Relaxed structures from a DFT study of Al at the Σ11 (113)[1-10] symmetric tilt grain boundary in fcc Rh

They can include metastable forms and reference structures, such as a clean host or a free molecule. Learned potentials proposed many of the starting structures, and made any amorphous part.

A slab (AlRh167), relaxed in r2SCAN with the first 21 atoms held:
168
Lattice="9.4061 4.4566 0 0 8.9132 0 0 0 39.15" pbc="T T F"
Rh 1.341 5.662 18.885
Rh 4.028 5.662 18.885
Rh 6.716 5.662 18.885
Rh 9.403 5.662 18.885
Rh 2.685 10.119 18.885
Rh 5.372 10.119 18.885
Rh 8.059 10.119 18.885
Rh 1.341 3.236 20.149
Rh 4.028 3.236 20.149
Rh 6.716 3.236 20.149
Rh 2.685 7.693 20.149
Rh 5.372 7.693 20.149
Rh 8.059 7.693 20.149
Rh 9.403 12.149 20.149
Rh 1.341 5.663 21.413
Rh 4.028 5.664 21.413
Rh 6.716 5.664 21.413
Rh 9.403 5.664 21.413
Rh 2.685 10.12 21.413
Rh 5.372 10.12 21.413
Rh 8.059 10.12 21.413
Rh 1.339 5.709 6.443
Rh 0.038 1.282 6.463
Rh 2.642 1.283 6.462
Rh 4.02 5.703 6.476
Rh 6.718 5.71 6.473
Rh 5.367 10.168 6.474
Rh 8.065 10.159 6.476
Rh 4.02 3.249 7.448
Al 1.341 3.277 7.437
Rh 6.725 3.256 7.445
Rh 5.362 7.712 7.444
Rh 8.067 7.705 7.447
Rh 2.691 7.707 7.466
Rh 9.395 12.163 7.467
Rh 1.34 0.797 8.645
Rh 2.684 5.249 8.636
Rh 5.375 5.25 8.643
Rh 8.068 5.253 8.638
Rh 4.017 9.71 8.638
Rh 6.71 9.705 8.642
Rh 9.402 9.705 8.635
Rh 0.006 2.844 9.771
Rh 2.674 2.843 9.772
Rh 5.363 2.837 9.779
Rh 1.34 7.299 9.784
Rh 4.029 7.299 9.783
Rh 6.723 7.293 9.779
Rh 8.056 11.756 9.784
Rh 1.34 4.871 10.901
Rh 4.028 4.864 10.91
Rh 6.715 4.862 10.91
Rh 9.4 4.871 10.917
Rh 2.686 9.327 10.917
Rh 5.372 9.319 10.91
Rh 8.058 9.32 10.91
Rh 1.34 2.436 12.046
Rh 4.038 2.43 12.069
Rh 2.684 6.888 12.053
Rh 5.368 6.89 12.055
Rh 8.047 6.886 12.069
Rh 6.717 11.346 12.055
Rh 9.401 11.344 12.053
Rh 2.684 4.456 13.214
Rh 5.373 4.46 13.216
Rh 8.059 4.456 13.222
Rh 1.339 8.917 13.215
Rh 4.025 8.912 13.222
Rh 6.711 8.916 13.216
Rh 9.401 8.913 13.214
Rh 5.368 10.941 14.35
Rh 2.681 2.026 14.353
Rh 1.34 6.483 14.351
Rh 4.027 6.481 14.352
Rh 6.717 6.485 14.35
Rh 9.403 6.483 14.353
Rh 8.058 10.938 14.353
Rh 1.34 4.048 15.504
Rh 4.027 4.049 15.505
Rh 6.715 4.049 15.506
Rh 2.683 8.505 15.505
Rh 5.37 8.505 15.506
Rh 8.059 8.506 15.505
Rh 9.403 12.961 15.505
Rh 1.34 1.624 16.644
Rh 2.684 6.08 16.641
Rh 5.374 6.081 16.639
Rh 8.059 6.08 16.643
Rh 4.028 10.537 16.643
Rh 6.712 10.537 16.639
Rh 9.402 10.536 16.641
Rh 2.683 3.644 17.822
Rh 5.37 3.645 17.821
Rh 1.34 8.1 17.821
Rh 4.028 8.1 17.822
Rh 6.715 8.102 17.821
Rh 9.402 8.101 17.823
Rh 8.058 12.556 17.822
Rh 2.683 3.646 22.473
Rh 5.37 3.646 22.473
Rh 1.34 8.103 22.473
Rh 4.027 8.102 22.473
Rh 6.715 8.102 22.473
Rh 9.402 8.102 22.473
Rh 8.058 12.559 22.473
Rh 1.34 1.627 23.655
Rh 2.683 6.084 23.655
Rh 5.371 6.083 23.655
Rh 8.058 6.084 23.655
Rh 4.027 10.54 23.655
Rh 6.715 10.54 23.655
Rh 9.402 10.54 23.655
Rh 1.34 4.054 24.797
Rh 4.027 4.054 24.797
Rh 6.715 4.054 24.797
Rh 2.683 8.51 24.797
Rh 5.371 8.51 24.797
Rh 8.059 8.51 24.797
Rh 9.402 12.967 24.797
Rh 2.683 2.03 25.935
Rh 1.339 6.486 25.935
Rh 4.027 6.487 25.935
Rh 6.714 6.486 25.935
Rh 9.402 6.486 25.935
Rh 5.37 10.943 25.935
Rh 8.058 10.943 25.935
Rh 2.683 4.462 27.096
Rh 5.371 4.462 27.096
Rh 8.058 4.462 27.096
Rh 1.339 8.919 27.096
Rh 4.027 8.919 27.096
Rh 6.714 8.919 27.096
Rh 9.402 8.919 27.096
Rh 1.34 2.438 28.24
Rh 4.028 2.438 28.24
Rh 2.684 6.895 28.24
Rh 5.372 6.895 28.24
Rh 8.059 6.895 28.24
Rh 6.715 11.351 28.24
Rh 9.403 11.351 28.24
Rh 1.34 4.866 29.371
Rh 4.028 4.866 29.371
Rh 6.715 4.866 29.371
Rh 9.402 4.866 29.371
Rh 2.684 9.323 29.371
Rh 5.371 9.323 29.371
Rh 8.059 9.323 29.371
Rh 2.684 2.822 30.505
Rh 5.371 2.822 30.505
Rh 1.34 7.278 30.505
Rh 4.028 7.278 30.505
Rh 6.715 7.278 30.505
Rh 9.402 7.278 30.505
Rh 8.059 11.735 30.505
Rh 1.341 0.829 31.709
Rh 2.685 5.285 31.709
Rh 5.372 5.285 31.709
Rh 8.06 5.285 31.709
Rh 4.029 9.742 31.709
Rh 6.716 9.742 31.709
Rh 9.403 9.742 31.709
Rh 1.339 3.275 32.673
Rh 4.027 3.275 32.673
Rh 6.714 3.275 32.673
Rh 2.683 7.732 32.673
Rh 5.371 7.732 32.673
Rh 8.058 7.732 32.673
Rh 9.402 12.189 32.673

A slab (AlRh167), relaxed in r2SCAN with the first 21 atoms held:
168
Lattice="9.4061 4.4566 0 0 8.9132 0 0 0 39.15" pbc="T T F"
Rh 1.341 5.662 18.885
Rh 4.028 5.662 18.885
Rh 6.716 5.662 18.885
Rh 9.403 5.662 18.885
Rh 2.685 10.119 18.885
Rh 5.372 10.119 18.885
Rh 8.059 10.119 18.885
Rh 1.341 3.236 20.149
Rh 4.028 3.236 20.149
Rh 6.716 3.236 20.149
Rh 2.685 7.693 20.149
Rh 5.372 7.693 20.149
Rh 8.059 7.693 20.149
Rh 9.403 12.149 20.149
Rh 1.341 5.663 21.413
Rh 4.028 5.664 21.413
Rh 6.716 5.664 21.413
Rh 9.403 5.664 21.413
Rh 2.685 10.12 21.413
Rh 5.372 10.12 21.413
Rh 8.059 10.12 21.413
Rh 1.339 5.701 6.479
Rh 4.027 5.701 6.479
Rh 6.714 5.701 6.479
Rh 9.402 5.701 6.478
Rh 2.683 10.158 6.479
Rh 5.371 10.158 6.478
Rh 8.058 10.158 6.479
Rh 1.341 3.256 7.441
Rh 4.029 3.256 7.442
Rh 6.716 3.256 7.442
Rh 2.685 7.713 7.442
Rh 5.372 7.713 7.442
Rh 8.06 7.713 7.442
Rh 9.403 12.169 7.441
Rh 1.34 0.791 8.648
Rh 2.684 5.248 8.648
Rh 5.372 5.248 8.648
Rh 8.059 5.248 8.648
Rh 4.028 9.704 8.648
Rh 6.715 9.704 8.648
Rh 9.403 9.704 8.648
Rh 2.684 2.836 9.777
Rh 5.371 2.836 9.777
Rh 1.34 7.292 9.777
Rh 4.028 7.292 9.777
Rh 6.715 7.292 9.777
Rh 9.402 7.292 9.777
Rh 8.059 11.749 9.777
Rh 1.341 4.865 10.913
Rh 4.028 4.865 10.913
Rh 6.716 4.865 10.913
Rh 9.403 4.865 10.913
Rh 2.684 9.321 10.913
Rh 5.372 9.321 10.913
Rh 8.059 9.321 10.913
Rh 1.34 2.433 12.053
Rh 4.027 2.433 12.053
Rh 2.683 6.89 12.053
Rh 5.371 6.89 12.053
Rh 8.058 6.89 12.053
Rh 6.715 11.347 12.053
Rh 9.402 11.346 12.053
Rh 2.683 4.458 13.217
Rh 5.371 4.458 13.217
Rh 8.058 4.458 13.217
Rh 1.339 8.915 13.217
Rh 4.027 8.915 13.218
Rh 6.714 8.915 13.217
Rh 9.402 8.915 13.217
Rh 2.683 2.026 14.352
Rh 1.339 6.483 14.352
Rh 4.027 6.483 14.352
Rh 6.714 6.483 14.352
Rh 9.402 6.483 14.352
Rh 5.371 10.939 14.352
Rh 8.058 10.939 14.352
Rh 1.34 4.048 15.504
Rh 4.027 4.048 15.504
Rh 6.715 4.048 15.504
Rh 2.684 8.505 15.504
Rh 5.371 8.505 15.504
Rh 8.059 8.505 15.505
Rh 9.402 12.961 15.504
Rh 1.34 1.624 16.642
Rh 2.684 6.08 16.642
Rh 5.371 6.08 16.642
Rh 8.059 6.08 16.642
Rh 4.028 10.537 16.642
Rh 6.715 10.537 16.642
Rh 9.402 10.537 16.642
Rh 2.684 3.644 17.821
Rh 5.371 3.644 17.821
Rh 1.34 8.101 17.821
Rh 4.027 8.1 17.821
Rh 6.715 8.1 17.822
Rh 9.402 8.101 17.822
Rh 8.059 12.557 17.822
Rh 2.683 3.645 22.472
Rh 5.37 3.646 22.472
Rh 1.34 8.101 22.473
Rh 4.026 8.101 22.473
Rh 6.714 8.101 22.474
Rh 9.402 8.102 22.472
Rh 8.059 12.558 22.474
Rh 1.341 1.626 23.653
Rh 2.684 6.082 23.656
Rh 5.372 6.081 23.654
Rh 8.063 6.082 23.659
Rh 4.027 10.539 23.652
Rh 6.71 10.539 23.658
Rh 9.401 10.538 23.654
Rh 1.341 4.051 24.797
Rh 4.027 4.051 24.797
Rh 6.716 4.052 24.797
Rh 0 8.508 24.796
Rh 2.684 8.51 24.801
Rh 5.367 8.508 24.797
Rh 8.057 8.509 24.797
Rh 2.683 2.031 25.937
Rh 1.339 6.483 25.934
Rh 4.027 6.483 25.934
Rh 6.713 6.481 25.932
Rh 9.397 6.482 25.926
Rh 5.375 10.939 25.926
Rh 8.059 10.938 25.933
Rh 2.683 4.46 27.102
Rh 5.369 4.459 27.098
Rh 8.061 4.459 27.1
Rh 1.348 8.922 27.104
Rh 4.019 8.922 27.104
Rh 6.712 8.915 27.1
Rh 9.404 8.915 27.098
Rh 1.337 2.436 28.241
Rh 4.03 2.436 28.241
Rh 2.683 6.878 28.236
Rh 5.374 6.902 28.229
Rh 8.057 6.893 28.236
Rh 6.716 11.349 28.235
Rh 9.4 11.359 28.228
Rh 0.006 0.413 29.375
Rh 1.349 4.854 29.383
Rh 4.018 4.854 29.382
Rh 6.714 4.866 29.366
Rh 2.684 9.345 29.411
Rh 5.361 9.327 29.375
Rh 8.06 9.322 29.366
Rh -0.001 2.82 30.496
Al 2.684 2.836 30.473
Rh 5.368 2.822 30.497
Rh 1.336 7.269 30.496
Rh 4.031 7.269 30.497
Rh 6.702 7.274 30.499
Rh 8.071 11.73 30.499
Rh 1.332 0.834 31.741
Rh 2.684 5.276 31.716
Rh 5.373 5.272 31.706
Rh 8.056 5.276 31.71
Rh 4.038 9.747 31.742
Rh 6.721 9.732 31.707
Rh 9.403 9.728 31.706
Rh 1.363 3.244 32.625
Rh 4.003 3.244 32.624
Rh 6.713 3.255 32.663
Rh 0.006 7.723 32.664
Rh 2.684 7.74 32.658
Rh 5.362 7.722 32.664
Rh 8.059 7.712 32.664

A slab (AlRh168), relaxed in r2SCAN with the first 21 atoms held:
169
Lattice="9.4061 4.4566 0 0 8.9132 0 0 0 39.15" pbc="T T F"
Rh 1.341 5.662 18.885
Rh 4.028 5.662 18.885
Rh 6.716 5.662 18.885
Rh 9.403 5.662 18.885
Rh 2.685 10.119 18.885
Rh 5.372 10.119 18.885
Rh 8.059 10.119 18.885
Rh 1.341 3.236 20.149
Rh 4.028 3.236 20.149
Rh 6.716 3.236 20.149
Rh 2.685 7.693 20.149
Rh 5.372 7.693 20.149
Rh 8.059 7.693 20.149
Rh 9.403 12.149 20.149
Rh 1.341 5.663 21.413
Rh 4.028 5.664 21.413
Rh 6.716 5.664 21.413
Rh 9.403 5.664 21.413
Rh 2.685 10.12 21.413
Rh 5.372 10.12 21.413
Rh 8.059 10.12 21.413
Al 2.684 3.75 5.526
Rh 2.684 1.282 6.399
Rh 1.33 5.697 6.435
Rh 4.037 5.697 6.435
Rh 6.711 5.698 6.471
Rh 9.382 5.697 6.457
Rh 5.392 10.153 6.457
Rh 8.062 10.155 6.471
Rh 6.737 3.256 7.442
Rh 2.684 7.713 7.425
Rh 5.374 7.725 7.444
Rh 8.039 7.712 7.443
Rh 9.402 12.182 7.444
Rh 1.283 3.241 7.476
Rh 4.087 3.241 7.475
Rh 1.346 0.801 8.624
Rh 2.684 5.246 8.626
Rh 5.37 5.251 8.643
Rh 8.058 5.255 8.643
Rh 4.023 9.713 8.625
Rh 6.716 9.712 8.644
Rh 9.404 9.708 8.643
Rh 2.684 2.834 9.784
Rh 5.385 2.835 9.8
Rh 1.341 7.294 9.763
Rh 4.027 7.294 9.763
Rh 6.711 7.293 9.777
Rh 9.389 7.291 9.8
Rh 8.062 11.75 9.777
Rh 1.344 4.865 10.906
Rh 4.024 4.865 10.906
Rh 6.715 4.866 10.92
Rh 9.403 4.864 10.911
Rh 2.684 9.324 10.899
Rh 5.372 9.32 10.91
Rh 8.06 9.322 10.92
Rh -0.001 6.89 12.05
Rh 2.683 6.893 12.045
Rh 1.338 2.435 12.056
Rh 4.029 2.435 12.056
Rh 5.368 6.891 12.05
Rh 8.053 6.89 12.062
Rh 6.72 11.346 12.062
Rh 2.683 4.461 13.216
Rh 5.368 4.46 13.217
Rh 8.06 4.46 13.211
Rh 1.342 8.916 13.212
Rh 4.024 8.916 13.213
Rh 6.712 8.917 13.212
Rh 9.404 8.917 13.218
Rh 2.683 2.027 14.352
Rh 1.341 6.484 14.35
Rh 4.025 6.484 14.351
Rh 6.713 6.483 14.351
Rh 9.402 6.483 14.352
Rh 5.37 10.94 14.352
Rh 8.06 10.94 14.351
Rh 1.339 4.05 15.504
Rh 4.027 4.049 15.504
Rh 6.715 4.05 15.504
Rh 2.684 8.507 15.502
Rh 5.371 8.505 15.502
Rh 8.058 8.506 15.504
Rh 9.403 12.962 15.503
Rh 1.339 1.624 16.642
Rh 2.683 6.081 16.642
Rh 5.372 6.081 16.641
Rh 8.058 6.081 16.641
Rh 4.028 10.537 16.642
Rh 6.715 10.538 16.641
Rh 9.402 10.537 16.642
Rh 2.684 3.644 17.822
Rh 5.371 3.644 17.823
Rh 1.34 8.101 17.822
Rh 4.027 8.101 17.822
Rh 6.715 8.101 17.82
Rh 9.403 8.101 17.822
Rh 8.059 12.558 17.82
Rh 2.683 3.645 22.474
Rh 5.371 3.645 22.473
Rh 1.34 8.102 22.473
Rh 4.027 8.102 22.474
Rh 6.714 8.102 22.473
Rh 9.402 8.102 22.473
Rh 8.058 12.558 22.473
Rh 1.34 1.625 23.656
Rh 2.683 6.082 23.656
Rh 5.371 6.082 23.656
Rh 8.058 6.082 23.656
Rh 4.027 10.539 23.656
Rh 6.715 10.539 23.656
Rh 9.402 10.539 23.656
Rh 1.34 4.052 24.798
Rh 4.027 4.052 24.798
Rh 6.715 4.052 24.798
Rh 2.683 8.508 24.798
Rh 5.371 8.508 24.798
Rh 8.058 8.508 24.798
Rh 9.402 12.965 24.798
Rh 2.683 2.028 25.936
Rh 1.339 6.484 25.936
Rh 4.027 6.484 25.936
Rh 6.714 6.484 25.936
Rh 9.402 6.484 25.936
Rh 5.37 10.941 25.936
Rh 8.058 10.941 25.936
Rh 2.683 4.46 27.098
Rh 5.37 4.46 27.097
Rh 8.058 4.46 27.098
Rh 1.34 8.916 27.098
Rh 4.027 8.916 27.098
Rh 6.714 8.916 27.098
Rh 9.402 8.916 27.098
Rh 1.34 2.435 28.242
Rh 4.028 2.435 28.242
Rh 2.684 6.891 28.242
Rh 5.372 6.891 28.242
Rh 8.059 6.892 28.242
Rh 6.715 11.348 28.242
Rh 9.403 11.348 28.242
Rh 1.34 4.863 29.373
Rh 4.028 4.863 29.373
Rh 6.715 4.863 29.372
Rh 9.402 4.863 29.373
Rh 2.684 9.319 29.373
Rh 5.371 9.319 29.373
Rh 8.059 9.319 29.372
Rh 2.684 2.818 30.506
Rh 5.371 2.818 30.506
Rh 1.34 7.275 30.506
Rh 4.027 7.275 30.506
Rh 6.715 7.275 30.506
Rh 9.402 7.275 30.506
Rh 8.059 11.732 30.506
Rh 1.341 0.825 31.711
Rh 2.685 5.282 31.711
Rh 5.372 5.282 31.711
Rh 8.06 5.282 31.711
Rh 4.029 9.739 31.711
Rh 6.716 9.739 31.711
Rh 9.403 9.738 31.711
Rh 1.339 3.271 32.674
Rh 4.027 3.271 32.674
Rh 6.714 3.272 32.674
Rh 2.683 7.728 32.674
Rh 5.37 7.728 32.674
Rh 8.058 7.728 32.674
Rh 9.402 12.185 32.674
